Relaxed surfaces of Cs2MgGeSe2Te2 (C2/c)

Miller indices refer to the conventional cell with roughly a = 11.6 Å, b = 11.6 Å, c = 17.6 Å, beta = 99.6°. A slab's termination, or an adsorbate's site, needn't be the most stable one. Unless it was free, the lattice is the bulk crystal's, which may come from another functional.

A (001) slab (8 Cs, 4 Ge, 4 Mg, 8 Se and 8 Te atoms), relaxed in r2SCAN+rVV10:
32
Lattice="8.2173 0 0 0.1789 8.2153 0 0 0 30.9466" pbc="T T F"
Te 2.503 7.617 7.944
Te 6.52 7.174 8.201
Cs 6.42 3.258 8.769
Cs 2.294 3.596 8.915
Ge 4.433 7.611 9.613
Mg 0.485 7.737 9.864
Se 4.409 1.352 10.921
Se 0.145 1.672 11.103
Se 4.446 5.682 11.138
Se 0.543 5.619 11.336
Mg 2.275 1.476 12.345
Ge 2.506 5.703 12.616
Cs 6.603 7.777 13.431
Cs 6.774 3.655 13.537
Te 2.869 3.611 14.057
Te 2.506 7.673 14.257
Te 6.932 1.562 16.689
Te 6.569 5.624 16.89
Cs 2.664 5.58 17.409
Cs 2.835 1.458 17.516
Ge 6.932 3.532 18.33
Mg 7.163 7.759 18.602
Se 0.678 3.616 19.611
Se 4.992 3.553 19.809
Se 1.076 7.563 19.843
Se 5.03 7.883 20.026
Mg 0.736 1.498 21.083
Ge 5.005 1.624 21.334
Cs 7.144 5.639 22.031
Cs 3.018 5.977 22.178
Te 2.918 2.061 22.745
Te 6.936 1.618 23.003
